Relaxed structures: In0.625Al0.375As/Al0.6875Ga0.3125As0.5625Sb0.4375 on InP(001)

Each layer is strained to the substrate's lattice, and an alloy is one quasirandom cell.

A superlattice of the two layers (Al25As39Ga6In17Sb9), relaxed in r2SCAN:
96
Lattice="8.3226 0 0 0 8.3226 0 0 0 35.4584" pbc="T T T"
In 0.016 4.152 0.639
In 8.31 0.008 0.685
In 4.182 0.088 0.725
Al 4.158 4.051 0.66
As 2.191 4.132 2.13
As 6.143 4.132 2.092
As 2.074 0.014 2.264
As 6.258 0.016 2.277
In 6.2 6.182 3.727
In 2.105 2.115 3.809
In 6.226 2.132 3.774
In 2.131 6.198 3.765
As 8.305 2.193 5.33
As 8.304 6.122 5.274
As 4.188 2.082 5.413
As 4.189 6.236 5.4
Al 4.199 4.162 6.746
Al 8.283 4.172 6.75
Al 4.203 8.319 6.75
In 8.272 8.306 6.75
As 2.082 4.166 7.999
As 2.189 8.318 8.116
As 6.236 4.165 8.188
As 6.123 8.319 8.303
In 2.122 2.123 9.618
Al 6.208 2.116 9.623
In 2.123 6.2 9.625
Al 6.206 6.207 9.628
As 8.228 2.088 11.011
As 8.227 6.235 11.013
As 4.265 2.202 11.14
As 4.266 6.12 11.141
In 8.3 0 12.577
Al 4.201 4.163 12.629
In 8.286 4.161 12.603
In 4.186 8.32 12.578
As 2.176 4.166 14.039
As 6.146 4.166 14.121
As 2.082 8.318 14.123
As 6.243 8.318 14.158
In 2.108 2.105 15.668
In 6.216 2.079 15.691
In 2.097 6.217 15.684
In 6.231 6.244 15.71
As 8.321 2.08 17.232
As 4.163 2.07 17.305
As 0.002 6.242 17.28
As 4.164 6.252 17.308
Al 8.32 0.024 18.613
Al 8.245 4.139 18.581
Al 4.25 4.162 18.616
Al 4.161 8.322 18.663
As 2.062 0.028 20.013
As 6.255 0.017 20
As 6.26 4.135 20.033
Sb 2.073 4.143 20.096
Al 6.239 2.059 21.434
Ga 6.306 6.251 21.358
Al 1.974 6.383 21.469
Al 2.087 1.949 21.56
As 8.285 2.032 22.835
As 8.27 6.287 22.844
As 4.201 2.026 22.895
Sb 4.187 6.268 22.905
Al 8.308 4.152 24.129
Ga 8.223 0.008 24.275
Ga 4.166 4.049 24.321
Ga 4.282 0.082 24.425
Sb 2.036 0.015 25.815
As 6.31 0.019 25.816
Sb 2.01 4.146 25.806
Sb 6.301 4.147 25.816
Ga 6.353 1.975 27.294
Al 6.35 6.366 27.282
Al 1.942 2.08 27.421
Al 1.958 6.245 27.399
Sb 4.2 2.047 28.807
As 8.266 2.044 28.84
Sb 4.196 6.291 28.806
As 8.272 6.29 28.839
Al 8.202 4.153 30.144
Al 8.302 0.022 30.287
Al 4.314 4.171 30.331
Al 4.166 0.005 30.456
As 2.033 0.036 31.732
As 6.318 4.148 31.733
Sb 2.04 4.151 31.66
As 6.279 0.022 31.753
Ga 6.338 6.244 33.088
Al 1.97 6.337 33.122
Al 2.074 2.015 33.213
Al 6.262 2.088 33.159
As 8.317 2.06 34.528
As 8.314 6.263 34.541
As 4.178 2.149 34.552
Sb 4.168 6.177 34.567
